Relaxed crystal structures

Pu2Ir3Ga (R-3m), relaxed in r2SCAN:
{"group": "R-3m", "cell": {"a": 5.561, "c": 12.077}, "sites": [["Pu", "6c", 0, 0, 0.375], ["Ir", "9d", 0.5, 0, 0.5], ["Ga", "3a", 0, 0, 0]]}

CrIr5 (C2/m), relaxed in r2SCAN:
{"group": "C2/m", "cell": {"a": 4.687, "b": 8.116, "c": 4.681, "beta": 109.65}, "sites": [["Cr", "2a", 0, 0, 0], ["Ir", "4g", 0, 0.3342, 0], ["Ir", "2d", 0, 0.5, 0.5], ["Ir", "4h", 0, 0.1652, 0.5]]}
